Relaxed structures from a DFT study of Sn on Si's site next to interstitial N in Si (Fd-3m)

They can include metastable forms, forms that only their symmetry keeps from distorting, and reference structures, such as a clean host or a free molecule. Many lattices were held, and may come from another functional. Learned potentials proposed many of the starting structures, and made any amorphous part.

A supercell with the defect (1 N, 215 Si and 1 Sn atoms, net moment 1 μB), relaxed in r2SCAN:
217
Lattice="16.3327 0 0 0 0 16.3327 0 -16.3327 0" pbc="T T T"
Si 0.688 -15.65 0.69
Si 6.147 -15.651 0.688
Si 11.556 -15.652 0.693
Si 3.429 -12.915 0.696
Si 8.848 -12.929 0.676
Si 14.289 -12.92 0.69
Si 0.687 -10.178 0.688
Si 6.128 -10.206 0.68
Si 11.569 -10.208 0.676
Si 3.404 -7.485 0.674
Si 8.845 -7.49 0.682
Si 14.29 -7.508 0.686
Si 0.684 -4.776 0.687
Si 6.125 -4.765 0.675
Si 11.552 -4.79 0.7
Si 14.285 -2.052 0.694
Si 3.413 -2.047 0.685
Si 8.815 -2.049 0.692
Si 4.793 -14.282 2.033
Si 10.2 -14.287 2.047
Si 15.656 -14.284 2.038
Si 7.49 -11.567 2.039
Si 12.927 -11.562 2.045
Si 2.053 -11.546 2.033
Si 10.208 -8.85 2.041
Si 4.765 -8.844 2.039
Si 12.923 -6.154 2.033
Si 2.046 -6.134 2.044
Si 7.484 -6.126 2.04
Si 4.773 -3.407 2.043
Si 10.185 -3.412 2.037
Si 15.655 -3.414 2.04
Si 2.054 -0.682 2.037
Si 12.923 -0.683 2.042
Si 15.654 -8.847 2.051
Si 7.484 -0.682 2.054
Si 8.839 -15.652 3.405
Si 14.293 -15.651 3.39
Si 3.434 -15.649 3.37
Si 0.69 -12.912 3.379
Si 6.133 -12.926 3.406
Si 11.563 -12.924 3.4
Si 3.407 -10.199 3.409
Si 8.848 -10.21 3.403
Si 14.29 -10.202 3.403
Si 0.684 -7.498 3.403
Si 6.125 -7.486 3.403
Si 11.565 -7.493 3.408
Si 3.411 -4.772 3.396
Si 8.838 -4.769 3.413
Si 14.289 -4.798 3.372
Si 0.689 -2.048 3.388
Si 6.133 -2.047 3.404
Si 11.548 -2.05 3.383
Si 2.087 -14.267 4.698
Si 12.931 -14.289 4.744
Si 15.661 -11.558 4.747
Si 15.648 -6.146 4.744
Si 12.905 -3.45 4.697
Si 2.051 -3.409 4.745
Si 4.783 -0.674 4.743
Si 15.659 -0.684 4.736
Si 7.481 -14.289 4.766
Si 4.772 -11.562 4.764
Si 10.207 -11.569 4.768
Si 2.044 -8.846 4.774
Si 7.488 -8.848 4.762
Si 12.929 -8.843 4.766
Si 4.766 -6.127 4.767
Si 10.202 -6.132 4.768
Si 7.483 -3.405 4.776
Si 10.196 -0.687 4.751
Si 0.745 -15.632 6.027
Si 14.27 -2.107 6.02
Si 6.123 -15.653 6.129
Si 11.553 -15.646 6.087
Si 3.409 -12.928 6.117
Si 8.84 -12.932 6.122
Si 14.289 -12.915 6.089
Si 0.68 -10.212 6.13
Si 6.129 -10.204 6.129
Si 11.571 -10.203 6.121
Si 3.403 -7.481 6.134
Si 8.842 -7.492 6.13
Si 14.29 -7.487 6.13
Si 0.69 -4.796 6.078
Si 6.118 -4.767 6.136
Si 11.566 -4.77 6.121
Si 3.435 -2.049 6.08
Si 8.848 -2.043 6.132
Si 15.732 -14.254 7.362
Si 15.63 -3.454 7.387
Si 12.896 -0.758 7.354
Si 2.096 -0.658 7.393
Si 4.759 -14.289 7.489
Si 10.201 -14.296 7.467
Si 2.046 -11.576 7.488
Si 7.488 -11.568 7.489
Si 12.937 -11.562 7.467
Si 4.765 -8.843 7.487
Si 10.208 -8.85 7.489
Si 15.652 -8.848 7.49
Si 2.035 -6.112 7.484
Si 7.483 -6.126 7.489
Si 12.928 -6.12 7.49
Si 4.753 -3.395 7.485
Si 10.214 -3.406 7.49
Si 7.486 -0.681 7.491
Si 14.567 -15.929 8.458
Si 0.563 -1.926 8.612
Si 3.394 -15.659 8.843
Si 0.682 -12.943 8.848
Si 6.124 -12.929 8.848
Si 11.57 -12.932 8.786
Si 3.405 -10.207 8.847
Si 0.679 -7.479 8.846
Si 11.567 -7.486 8.849
Si 14.299 -4.752 8.841
Si 6.118 -2.041 8.85
Si 11.581 -2.039 8.845
Si 8.852 -15.655 8.85
Si 8.845 -10.207 8.854
Si 14.293 -10.215 8.851
Si 6.095 -7.457 8.853
Si 8.845 -4.766 8.85
Si 3.315 -4.675 8.851
N 15.71 -0.744 9.138
Sn 13.156 -14.525 10.176
Si 2.033 -14.305 10.218
Si 7.488 -14.292 10.206
Si 4.763 -11.569 10.212
Si 10.227 -11.585 10.194
Si 15.688 -11.547 10.211
Si 2.055 -8.829 10.203
Si 7.472 -8.83 10.203
Si 12.933 -8.847 10.206
Si 4.711 -6.07 10.194
Si 10.209 -6.123 10.213
Si 15.649 -6.114 10.205
Si 7.468 -3.416 10.208
Si 12.946 -3.388 10.216
Si 1.89 -3.251 10.17
Si 4.756 -0.676 10.208
Si 10.183 -0.716 10.213
Si 15.405 -0.426 10.81
Si 6.123 -15.651 11.567
Si 3.399 -12.935 11.572
Si 8.858 -12.937 11.562
Si 0.706 -10.187 11.565
Si 6.125 -10.204 11.567
Si 11.577 -10.218 11.563
Si 3.4 -7.464 11.563
Si 8.843 -7.485 11.57
Si 14.291 -7.482 11.566
Si 6.101 -4.762 11.567
Si 11.575 -4.758 11.572
Si 0.657 -4.726 11.557
Si 8.825 -2.068 11.569
Si 3.364 -2.017 11.557
Si 11.504 -15.781 11.666
Si 14.42 -12.876 11.66
Si 0.766 -15.555 11.772
Si 14.193 -2.119 11.769
Si 4.766 -14.291 12.934
Si 10.204 -14.301 12.94
Si 2.046 -11.563 12.937
Si 7.495 -11.569 12.921
Si 12.943 -11.568 12.934
Si 10.21 -8.854 12.922
Si 4.764 -8.833 12.921
Si 15.656 -8.843 12.923
Si 2.032 -6.097 12.91
Si 7.474 -6.124 12.924
Si 12.931 -6.126 12.934
Si 4.736 -3.39 12.912
Si 10.201 -3.408 12.939
Si 7.483 -0.682 12.926
Si 15.652 -3.448 13.01
Si 2.09 -0.683 13.015
Si 15.701 -14.223 13.077
Si 12.857 -0.729 13.077
Si 8.838 -15.656 14.298
Si 3.441 -15.641 14.343
Si 14.284 -15.65 14.331
Si 6.13 -12.926 14.285
Si 11.576 -12.936 14.288
Si 3.409 -10.197 14.284
Si 8.849 -10.21 14.288
Si 14.294 -10.201 14.293
Si 0.679 -7.471 14.277
Si 6.124 -7.485 14.291
Si 11.565 -7.49 14.287
Si 3.398 -4.758 14.286
Si 8.836 -4.771 14.288
Si 14.278 -4.799 14.341
Si 0.682 -2.046 14.328
Si 6.111 -2.039 14.279
Si 0.723 -12.875 14.389
Si 11.51 -2.084 14.388
Si 7.486 -14.288 15.65
Si 4.771 -11.56 15.643
Si 10.213 -11.571 15.646
Si 2.043 -8.833 15.637
Si 7.487 -8.847 15.649
Si 12.929 -8.848 15.647
Si 4.762 -6.121 15.646
Si 10.2 -6.132 15.648
Si 7.473 -3.402 15.639
Si 2.073 -14.281 15.694
Si 12.922 -14.285 15.674
Si 15.651 -11.532 15.688
Si 15.654 -6.148 15.675
Si 2.048 -3.411 15.668
Si 12.916 -3.433 15.695
Si 4.79 -0.682 15.677
Si 10.17 -0.681 15.691
Si 15.649 -0.682 15.677

A supercell with the defect (1 N, 63 Si and 1 Sn atoms, net moment 1 μB), relaxed in r2SCAN:
65
Lattice="10.8884 0 0 0 0 10.8885 0 -10.8885 0" pbc="T T T"
Si 8.853 -7.482 0.672
Si 3.525 -7.446 0.742
Si 0.685 -4.761 0.668
Si 6.128 -4.723 0.661
Si 8.801 -2.046 0.655
Si 0.615 -10.332 0.771
Si 6.221 -10.118 0.863
Si 3.307 -2.114 0.87
Si 10.214 -8.848 2.033
Si 2.051 -6.139 2.017
Si 7.49 -6.102 2.016
Si 10.183 -3.405 2.009
Si 4.773 -3.448 2.099
Si 7.543 -0.692 2.103
Si 4.807 -8.792 2.154
Si 1.973 -0.726 2.172
Si 3.399 -10.207 3.428
Si 8.889 -10.2 3.424
Si 0.69 -7.491 3.391
Si 6.16 -7.435 3.447
Si 3.388 -4.811 3.408
Si 8.853 -4.769 3.392
Si 0.608 -2.083 3.449
Si 6.135 -2.051 3.421
Si 7.536 -8.816 4.735
Si 2.004 -3.459 4.722
Si 2.04 -8.841 4.77
Si 4.761 -6.128 4.778
Si 10.218 -6.129 4.755
Si 7.503 -3.414 4.765
Si 4.773 -0.682 4.763
Si 10.206 -0.68 4.789
Si 3.378 -2.114 6.03
Si 0.674 -10.203 6.121
Si 6.187 -10.185 6.055
Si 3.392 -7.481 6.129
Si 8.859 -7.483 6.129
Si 0.679 -4.78 6.134
Si 6.139 -4.795 6.107
Si 8.87 -2.058 6.12
Si 4.845 -8.807 7.394
Si 4.741 -3.455 7.396
Si 2.023 -0.758 7.37
Si 7.542 -0.656 7.415
Si 10.2 -8.842 7.481
Si 2.042 -6.117 7.493
Si 7.497 -6.122 7.491
Si 10.215 -3.408 7.495
Si 3.685 -10.483 8.486
Si 6.01 -1.937 8.614
Si 0.638 -7.452 8.805
Si 0.692 -2.038 8.847
Si 8.849 -10.214 8.852
Si 6.133 -7.489 8.853
Si 3.412 -4.757 8.851
Si 8.775 -4.689 8.86
N 4.821 -0.764 9.134
Sn 2.228 -9.061 10.154
Si 7.489 -8.852 10.211
Si 4.795 -6.099 10.204
Si 10.177 -6.083 10.193
Si 2.06 -3.385 10.213
Si 7.343 -3.267 10.156
Si 10.186 -0.708 10.208
Si 4.513 -0.415 10.796

A supercell with the defect (1 N, 63 Si and 1 Sn atoms, net moment 1 μB), relaxed in HSE06:
65
Lattice="10.8884 0 0 0 0 10.8885 0 -10.8885 0" pbc="T T T"
Si 8.853 -7.483 0.673
Si 3.525 -7.449 0.741
Si 0.685 -4.762 0.668
Si 6.128 -4.723 0.661
Si 8.801 -2.047 0.654
Si 0.618 -10.333 0.769
Si 6.225 -10.115 0.868
Si 3.305 -2.117 0.872
Si 10.217 -8.849 2.032
Si 2.053 -6.14 2.015
Si 7.49 -6.102 2.016
Si 10.183 -3.405 2.008
Si 4.773 -3.449 2.099
Si 7.545 -0.693 2.104
Si 4.808 -8.791 2.154
Si 1.973 -0.728 2.171
Si 3.399 -10.209 3.425
Si 8.891 -10.2 3.424
Si 0.69 -7.492 3.391
Si 6.16 -7.432 3.449
Si 3.389 -4.813 3.408
Si 8.853 -4.769 3.392
Si 0.607 -2.083 3.449
Si 6.134 -2.051 3.421
Si 7.537 -8.815 4.732
Si 2.004 -3.46 4.719
Si 2.041 -8.842 4.767
Si 4.76 -6.127 4.781
Si 10.218 -6.129 4.754
Si 7.503 -3.413 4.764
Si 4.773 -0.681 4.764
Si 10.205 -0.68 4.79
Si 3.377 -2.116 6.028
Si 0.673 -10.202 6.119
Si 6.188 -10.184 6.053
Si 3.392 -7.481 6.128
Si 8.859 -7.482 6.128
Si 0.679 -4.78 6.134
Si 6.139 -4.792 6.109
Si 8.868 -2.058 6.122
Si 4.847 -8.807 7.391
Si 4.739 -3.452 7.399
Si 2.022 -0.761 7.366
Si 7.539 -0.655 7.417
Si 10.2 -8.842 7.48
Si 2.041 -6.119 7.492
Si 7.497 -6.122 7.491
Si 10.215 -3.408 7.494
Si 3.686 -10.486 8.478
Si 6.002 -1.928 8.621
Si 0.641 -7.456 8.807
Si 0.692 -2.039 8.847
Si 8.849 -10.214 8.851
Si 6.133 -7.489 8.853
Si 3.41 -4.759 8.851
Si 8.774 -4.689 8.86
N 4.818 -0.755 9.145
Sn 2.234 -9.066 10.154
Si 7.49 -8.851 10.212
Si 4.795 -6.099 10.203
Si 10.177 -6.084 10.193
Si 2.059 -3.386 10.213
Si 7.341 -3.265 10.156
Si 10.186 -0.708 10.207
Si 4.51 -0.409 10.806

A supercell with the defect (1 N, 63 Si and 1 Sn atoms, net moment 1 μB), relaxed in PBEsol:
65
Lattice="10.8884 0 0 0 0 10.8885 0 -10.8885 0" pbc="T T T"
Si 3.533 -7.453 0.741
Si 8.854 -7.48 0.67
Si 0.686 -4.76 0.665
Si 6.132 -4.721 0.663
Si 8.799 -2.051 0.652
Si 0.613 -10.335 0.776
Si 6.223 -10.111 0.862
Si 3.3 -2.112 0.87
Si 10.215 -8.841 2.029
Si 2.052 -6.142 2.006
Si 7.49 -6.102 2.016
Si 10.181 -3.407 2.005
Si 4.778 -3.442 2.096
Si 7.541 -0.698 2.099
Si 4.81 -8.791 2.162
Si 1.966 -0.731 2.181
Si 3.397 -10.21 3.425
Si 8.888 -10.197 3.416
Si 0.69 -7.487 3.39
Si 3.386 -4.812 3.397
Si 8.853 -4.769 3.394
Si 6.131 -2.046 3.426
Si 6.163 -7.429 3.456
Si 0.597 -2.09 3.455
Si 7.543 -8.814 4.737
Si 1.998 -3.47 4.718
Si 2.041 -8.839 4.765
Si 4.757 -6.121 4.778
Si 10.218 -6.128 4.757
Si 7.502 -3.412 4.764
Si 4.768 -0.678 4.771
Si 10.196 -0.678 4.788
Si 3.376 -2.126 6.024
Si 0.669 -10.2 6.111
Si 6.189 -10.184 6.056
Si 3.387 -7.476 6.126
Si 8.868 -7.486 6.135
Si 0.68 -4.787 6.143
Si 6.141 -4.794 6.108
Si 8.868 -2.062 6.124
Si 4.855 -8.785 7.387
Si 4.739 -3.457 7.399
Si 2.011 -0.767 7.354
Si 7.543 -0.656 7.419
Si 10.208 -8.847 7.489
Si 2.041 -6.126 7.504
Si 7.502 -6.122 7.491
Si 10.218 -3.409 7.496
Si 3.692 -10.488 8.437
Si 6.006 -1.934 8.62
Si 0.654 -7.474 8.826
Si 0.69 -2.035 8.85
Si 8.851 -10.216 8.853
Si 6.138 -7.481 8.859
Si 3.412 -4.758 8.853
Si 8.776 -4.687 8.862
N 4.816 -0.753 9.136
Sn 2.267 -9.105 10.167
Si 7.494 -8.85 10.209
Si 4.795 -6.095 10.206
Si 10.182 -6.084 10.191
Si 2.059 -3.384 10.211
Si 7.338 -3.265 10.152
Si 10.184 -0.707 10.211
Si 4.473 -0.373 10.799

A supercell with the defect (1 N, 63 Si and 1 Sn atoms, net moment 1 μB), relaxed in RPBE:
65
Lattice="10.8884 0 0 0 0 10.8885 0 -10.8885 0" pbc="T T T"
Si 8.853 -7.48 0.669
Si 3.533 -7.444 0.746
Si 0.685 -4.761 0.665
Si 6.132 -4.721 0.661
Si 8.8 -2.05 0.653
Si 0.609 -10.336 0.778
Si 6.221 -10.112 0.864
Si 3.301 -2.113 0.871
Si 10.213 -8.843 2.031
Si 2.05 -6.139 2.012
Si 7.49 -6.102 2.015
Si 10.182 -3.407 2.007
Si 4.777 -3.444 2.096
Si 7.54 -0.696 2.099
Si 4.809 -8.79 2.161
Si 1.967 -0.73 2.178
Si 3.397 -10.209 3.425
Si 8.887 -10.199 3.418
Si 0.689 -7.488 3.39
Si 3.387 -4.81 3.401
Si 8.853 -4.77 3.393
Si 6.133 -2.048 3.424
Si 6.163 -7.43 3.453
Si 0.602 -2.089 3.453
Si 7.541 -8.815 4.735
Si 2.002 -3.465 4.721
Si 2.04 -8.84 4.767
Si 4.759 -6.124 4.778
Si 10.217 -6.128 4.757
Si 7.502 -3.413 4.764
Si 4.77 -0.679 4.767
Si 10.2 -0.679 4.787
Si 3.378 -2.119 6.027
Si 0.669 -10.2 6.115
Si 6.189 -10.184 6.055
Si 3.388 -7.476 6.126
Si 8.864 -7.484 6.132
Si 0.68 -4.784 6.139
Si 6.141 -4.796 6.107
Si 8.871 -2.062 6.121
Si 4.851 -8.791 7.387
Si 4.741 -3.459 7.398
Si 2.013 -0.763 7.36
Si 7.545 -0.657 7.416
Si 10.204 -8.845 7.486
Si 2.041 -6.122 7.5
Si 7.5 -6.123 7.491
Si 10.217 -3.41 7.496
Si 3.692 -10.488 8.451
Si 6.017 -1.945 8.619
Si 0.645 -7.462 8.816
Si 0.691 -2.037 8.849
Si 8.85 -10.215 8.852
Si 6.136 -7.484 8.857
Si 3.412 -4.758 8.853
Si 8.777 -4.689 8.861
N 4.823 -0.762 9.138
Sn 2.254 -9.087 10.163
Si 7.49 -8.852 10.211
Si 4.796 -6.095 10.205
Si 10.179 -6.084 10.191
Si 2.059 -3.385 10.213
Si 7.345 -3.27 10.153
Si 10.184 -0.709 10.209
Si 4.474 -0.376 10.802
